Relaxed surfaces of MgTa2O6 (P42/mnm)

Miller indices refer to the conventional cell with roughly a = 4.7 Å, c = 9.2 Å. A slab's termination, or an adsorbate's site, needn't be the most stable one. Unless it was free, the lattice is the bulk crystal's, which may come from another functional.

A (100) slab (4 Mg, 24 O and 8 Ta atoms), relaxed in r2SCAN:
36
Lattice="4.7241 0 0 0 9.191 0 0 0 23.8979" pbc="T T F"
O 0.585 1.676 7.358
O 0.585 7.515 7.358
O 0.876 4.596 7.489
Mg 0.102 0 8.339
Ta 0.192 3.061 8.444
Ta 0.192 6.13 8.444
O 3.669 4.596 9.069
O 3.678 1.643 9.298
O 3.678 7.548 9.298
O 1.478 0 9.908
O 1.413 2.998 9.865
O 1.413 6.193 9.865
Mg 2.494 4.596 10.722
Ta 2.47 1.522 10.772
Ta 2.47 7.669 10.772
O 3.357 0 11.655
O 3.391 2.981 11.692
O 3.391 6.21 11.692
O 1.029 1.615 12.206
O 0.995 4.596 12.243
O 1.029 7.576 12.206
Ta 0.108 3.074 13.126
Ta 0.108 6.117 13.126
Mg 0.132 0 13.176
O 3.775 1.598 14.033
O 3.84 4.596 13.989
O 3.775 7.593 14.033
O 1.316 2.952 14.6
O 1.316 6.239 14.6
O 1.307 0 14.829
Ta 2.554 1.535 15.453
Ta 2.554 7.656 15.453
Mg 2.465 4.596 15.559
O 3.238 0 16.409
O 2.947 2.92 16.54
O 2.947 6.271 16.54

A (100) slab with OH added as an adsorbate (1 H, 8 Mg, 49 O and 16 Ta atoms, net moment 1 μB), relaxed in r2SCAN with the first 36 atoms held:
74
Lattice="-9.4483 0 0 -4.7241 -9.191 0 0 0 23.8979" pbc="T T F"
O -8.864 -7.515 6.108
O -4.14 -7.515 6.108
O -8.864 -1.676 6.108
O -4.14 -1.676 6.108
O -8.572 -4.596 6.239
O -3.848 -4.596 6.239
Mg -9.346 0 7.089
Mg -4.622 0 7.089
Ta -9.256 -6.13 7.194
Ta -4.532 -6.13 7.194
Ta -9.256 -3.061 7.194
Ta -4.532 -3.061 7.194
O -10.503 -4.596 7.819
O -5.779 -4.596 7.819
O -10.494 -7.548 8.048
O -5.77 -7.548 8.048
O -5.77 -1.643 8.048
O -1.046 -1.643 8.048
O -8.035 -6.193 8.615
O -3.311 -6.193 8.615
O -8.035 -2.998 8.615
O -3.311 -2.998 8.615
O -7.97 0 8.658
O -3.246 0 8.658
Ta -11.703 -7.669 9.522
Ta -6.979 -7.669 9.522
Mg -11.678 -4.596 9.472
Mg -6.954 -4.596 9.472
Ta -6.979 -1.522 9.522
Ta -2.254 -1.522 9.522
O -10.781 -6.21 10.442
O -6.057 -6.21 10.442
O -10.781 -2.981 10.442
O -6.057 -2.981 10.442
O -6.091 0 10.405
O -1.367 0 10.405
O -8.417 -1.63 10.941
O -3.686 -1.608 10.949
O -13.147 -7.573 10.952
O -8.434 -7.584 10.968
O -8.471 -4.631 10.975
O -3.723 -4.597 10.979
Ta -9.308 -3.157 11.798
Mg -9.343 -0.026 11.849
Mg -9.323 -9.186 11.946
Ta -4.587 -6.129 11.892
Ta -4.597 -3.084 11.855
Ta -9.47 -6.249 11.973
O -10.316 -4.582 12.744
O -10.465 -7.598 12.846
O -5.627 -7.586 12.803
O -5.574 -4.587 12.759
O -5.636 -1.589 12.758
O -0.893 -1.626 12.791
O -8.095 -6.24 13.326
O -3.336 -6.172 13.35
O -8.015 -3.007 13.292
O -3.377 -2.931 13.326
O -8.098 -0.07 13.407
O -8.111 -9.181 13.593
Ta -6.95 -1.374 14.055
Ta -6.884 -7.637 14.2
Mg -7.065 -4.664 14.206
Ta -2.131 -1.514 14.176
Mg -11.647 -4.524 14.275
Ta -11.781 -7.518 14.536
O -6.146 -9.166 15.148
O -6.173 -0.04 15.117
O -10.941 -6.114 15.247
O -6.533 -6.255 15.301
O -7.089 -2.908 15.298
O -1.796 -2.872 15.312
H -4.51 -8.292 15.817
O -13.202 -7.691 15.752

A (100) slab with OH added as an adsorbate (1 H, 8 Mg, 49 O and 16 Ta atoms, net moment 1 μB), relaxed in r2SCAN with the first 36 atoms held:
74
Lattice="-9.4483 0 0 -4.7241 -9.191 0 0 0 23.8979" pbc="T T F"
O -8.864 -7.515 6.108
O -4.14 -7.515 6.108
O -8.864 -1.676 6.108
O -4.14 -1.676 6.108
O -8.572 -4.596 6.239
O -3.848 -4.596 6.239
Mg -9.346 0 7.089
Mg -4.622 0 7.089
Ta -9.256 -6.13 7.194
Ta -4.532 -6.13 7.194
Ta -9.256 -3.061 7.194
Ta -4.532 -3.061 7.194
O -10.503 -4.596 7.819
O -5.779 -4.596 7.819
O -10.494 -7.548 8.048
O -5.77 -7.548 8.048
O -5.77 -1.643 8.048
O -1.046 -1.643 8.048
O -8.035 -6.193 8.615
O -3.311 -6.193 8.615
O -8.035 -2.998 8.615
O -3.311 -2.998 8.615
O -7.97 0 8.658
O -3.246 0 8.658
Ta -11.703 -7.669 9.522
Ta -6.979 -7.669 9.522
Mg -11.678 -4.596 9.472
Mg -6.954 -4.596 9.472
Ta -6.979 -1.522 9.522
Ta -2.254 -1.522 9.522
O -10.781 -6.21 10.442
O -6.057 -6.21 10.442
O -10.781 -2.981 10.442
O -6.057 -2.981 10.442
O -6.091 0 10.405
O -1.367 0 10.405
O -8.421 -7.559 10.938
O -8.424 -1.624 10.938
O -3.707 -1.61 10.933
O -13.144 -7.585 10.961
O -3.748 -4.607 10.961
O -8.423 -4.604 11.056
Ta -4.62 -3.077 11.845
Ta -9.354 -6.135 11.912
Ta -4.607 -6.125 11.872
Ta -9.34 -3.084 11.89
Mg -9.313 -0.009 11.93
Mg -4.616 -0.003 11.867
O -10.45 -7.647 12.703
O -5.704 -7.589 12.775
O -10.337 -4.599 12.76
O -5.496 -4.586 12.838
O -5.691 -1.626 12.765
O -1.007 -1.558 12.764
O -3.406 -6.27 13.348
O -3.373 -2.926 13.294
O -8.256 -6.445 13.426
O -8.268 -2.767 13.387
O -3.426 -0.056 13.496
O -12.891 -9.175 13.603
Ta -2.262 -1.466 14.117
Ta -11.597 -7.683 14.181
Ta -6.892 -7.583 14.213
Ta -6.929 -1.553 14.177
Mg -11.724 -4.654 14.35
Mg -5.621 -4.508 14.938
O -6.202 -0.013 15.132
O -1.597 0 15.17
O -11.111 -6.324 15.262
O -6.247 -6.305 15.302
O -1.978 -2.876 15.423
O -6.449 -2.827 15.363
O -3.777 -4.329 15.634
H -3.506 -4.432 16.55

A (100) slab (8 Mg, 48 O and 16 Ta atoms), relaxed in r2SCAN with the first 36 atoms held:
72
Lattice="-9.4483 0 0 -4.7241 -9.191 0 0 0 23.8979" pbc="T T F"
O -8.864 -7.515 6.108
O -4.14 -7.515 6.108
O -8.864 -1.676 6.108
O -4.14 -1.676 6.108
O -8.572 -4.596 6.239
O -3.848 -4.596 6.239
Mg -9.346 0 7.089
Mg -4.622 0 7.089
Ta -9.256 -6.13 7.194
Ta -4.532 -6.13 7.194
Ta -9.256 -3.061 7.194
Ta -4.532 -3.061 7.194
O -10.503 -4.596 7.819
O -5.779 -4.596 7.819
O -10.494 -7.548 8.048
O -5.77 -7.548 8.048
O -5.77 -1.643 8.048
O -1.046 -1.643 8.048
O -8.035 -6.193 8.615
O -3.311 -6.193 8.615
O -8.035 -2.998 8.615
O -3.311 -2.998 8.615
O -7.97 0 8.658
O -3.246 0 8.658
Ta -11.703 -7.669 9.522
Ta -6.979 -7.669 9.522
Mg -11.678 -4.596 9.472
Mg -6.954 -4.596 9.472
Ta -6.979 -1.522 9.522
Ta -2.254 -1.522 9.522
O -10.781 -6.21 10.442
O -6.057 -6.21 10.442
O -10.781 -2.981 10.442
O -6.057 -2.981 10.442
O -6.091 0 10.405
O -1.367 0 10.405
O -13.143 -7.576 10.956
O -8.419 -7.576 10.957
O -8.453 -4.595 10.994
O -3.728 -4.595 10.995
O -8.419 -1.615 10.956
O -3.695 -1.615 10.956
Ta -9.341 -6.117 11.876
Ta -4.617 -6.117 11.875
Ta -9.341 -3.073 11.876
Ta -4.617 -3.073 11.876
Mg -9.316 0 11.925
Mg -4.592 0 11.925
O -10.333 -4.596 12.738
O -5.609 -4.595 12.738
O -10.398 -7.594 12.782
O -5.674 -7.594 12.782
O -5.674 -1.597 12.782
O -0.95 -1.597 12.781
O -8.133 -6.239 13.352
O -3.409 -6.239 13.351
O -8.133 -2.951 13.351
O -3.409 -2.952 13.351
O -8.142 0 13.578
O -3.418 0 13.579
Ta -11.619 -7.656 14.203
Ta -6.895 -7.657 14.202
Ta -6.895 -1.534 14.203
Ta -2.17 -1.534 14.203
Mg -11.708 -4.595 14.308
Mg -6.984 -4.595 14.31
O -6.211 0 15.159
O -1.487 0 15.159
O -11.223 -6.271 15.287
O -6.5 -6.272 15.288
O -6.499 -2.92 15.289
O -1.775 -2.92 15.288

A (100) slab (8 Mg, 48 O and 16 Ta atoms), relaxed in HSE06+D4 with the first 36 atoms held:
72
Lattice="-9.4483 0 0 -4.7241 -9.191 0 0 0 23.8979" pbc="T T F"
O -8.864 -7.515 6.108
O -4.14 -7.515 6.108
O -8.864 -1.676 6.108
O -4.14 -1.676 6.108
O -8.572 -4.596 6.239
O -3.848 -4.596 6.239
Mg -9.346 0 7.089
Mg -4.622 0 7.089
Ta -9.256 -6.13 7.194
Ta -4.532 -6.13 7.194
Ta -9.256 -3.061 7.194
Ta -4.532 -3.061 7.194
O -10.503 -4.596 7.819
O -5.779 -4.596 7.819
O -10.494 -7.548 8.048
O -5.77 -7.548 8.048
O -5.77 -1.643 8.048
O -1.046 -1.643 8.048
O -8.035 -6.193 8.615
O -3.311 -6.193 8.615
O -8.035 -2.998 8.615
O -3.311 -2.998 8.615
O -7.97 0 8.658
O -3.246 0 8.658
Ta -11.703 -7.669 9.522
Ta -6.979 -7.669 9.522
Mg -11.678 -4.596 9.472
Mg -6.954 -4.596 9.472
Ta -6.979 -1.522 9.522
Ta -2.254 -1.522 9.522
O -10.781 -6.21 10.442
O -6.057 -6.21 10.442
O -10.781 -2.981 10.442
O -6.057 -2.981 10.442
O -6.091 0 10.405
O -1.367 0 10.405
O -13.143 -7.574 10.936
O -8.419 -7.574 10.936
O -8.419 -1.617 10.936
O -3.694 -1.617 10.936
O -8.458 -4.596 10.977
O -3.734 -4.596 10.977
Ta -9.336 -6.116 11.855
Ta -4.612 -6.116 11.855
Ta -9.336 -3.075 11.855
Ta -4.612 -3.075 11.855
Mg -9.306 0 11.9
Mg -4.582 0 11.9
O -10.312 -4.596 12.719
O -5.588 -4.596 12.719
O -10.385 -7.59 12.759
O -5.661 -7.59 12.759
O -5.661 -1.601 12.759
O -0.936 -1.601 12.759
O -8.121 -6.246 13.314
O -3.397 -6.246 13.314
O -8.121 -2.945 13.314
O -3.397 -2.945 13.314
O -8.122 0 13.535
O -3.398 0 13.535
Ta -11.613 -7.656 14.166
Ta -6.889 -7.656 14.166
Ta -6.889 -1.535 14.166
Ta -2.165 -1.535 14.166
Mg -11.689 -4.596 14.276
Mg -6.965 -4.596 14.276
O -6.207 0 15.113
O -1.483 0 15.113
O -11.223 -6.275 15.247
O -6.499 -6.275 15.247
O -6.499 -2.916 15.247
O -1.775 -2.916 15.247

A (100) slab with OH added as an adsorbate (1 H, 8 Mg, 49 O and 16 Ta atoms, net moment 1 μB), relaxed in HSE06+D4 with the first 36 atoms held:
74
Lattice="-9.4483 0 0 -4.7241 -9.191 0 0 0 23.8979" pbc="T T F"
O -8.864 -7.515 6.108
O -4.14 -7.515 6.108
O -8.864 -1.676 6.108
O -4.14 -1.676 6.108
O -8.572 -4.596 6.239
O -3.848 -4.596 6.239
Mg -9.346 0 7.089
Mg -4.622 0 7.089
Ta -9.256 -6.13 7.194
Ta -4.532 -6.13 7.194
Ta -9.256 -3.061 7.194
Ta -4.532 -3.061 7.194
O -10.503 -4.596 7.819
O -5.779 -4.596 7.819
O -10.494 -7.548 8.048
O -5.77 -7.548 8.048
O -5.77 -1.643 8.048
O -1.046 -1.643 8.048
O -8.035 -6.193 8.615
O -3.311 -6.193 8.615
O -8.035 -2.998 8.615
O -3.311 -2.998 8.615
O -7.97 0 8.658
O -3.246 0 8.658
Ta -11.703 -7.669 9.522
Ta -6.979 -7.669 9.522
Mg -11.678 -4.596 9.472
Mg -6.954 -4.596 9.472
Ta -6.979 -1.522 9.522
Ta -2.254 -1.522 9.522
O -10.781 -6.21 10.442
O -6.057 -6.21 10.442
O -10.781 -2.981 10.442
O -6.057 -2.981 10.442
O -6.091 0 10.405
O -1.367 0 10.405
O -13.148 -7.569 10.93
O -8.432 -7.582 10.948
O -8.414 -1.635 10.925
O -3.686 -1.61 10.929
O -8.474 -4.628 10.965
O -3.728 -4.598 10.962
Ta -9.304 -3.155 11.786
Ta -4.59 -3.087 11.831
Mg -9.338 -0.025 11.819
Mg -9.318 -9.184 11.923
Ta -4.585 -6.129 11.873
Ta -9.463 -6.244 11.95
O -10.3 -4.583 12.726
O -5.558 -4.586 12.736
O -5.627 -1.592 12.732
O -10.449 -7.592 12.822
O -5.617 -7.581 12.78
O -0.884 -1.628 12.769
O -8.082 -6.244 13.29
O -3.327 -6.178 13.313
O -8.021 -3.004 13.284
O -3.373 -2.925 13.292
O -8.078 -0.065 13.351
O -8.096 -9.182 13.551
Ta -6.954 -1.379 14.002
Ta -2.131 -1.517 14.14
Ta -6.882 -7.64 14.163
Mg -7.057 -4.672 14.163
Mg -11.631 -4.53 14.246
Ta -11.778 -7.528 14.493
O -6.15 -9.17 15.105
O -6.187 -0.055 15.072
O -10.947 -6.127 15.208
O -6.541 -6.262 15.261
O -7.051 -2.917 15.267
O -1.798 -2.872 15.271
O -13.203 -7.706 15.694
H -4.509 -8.302 15.773
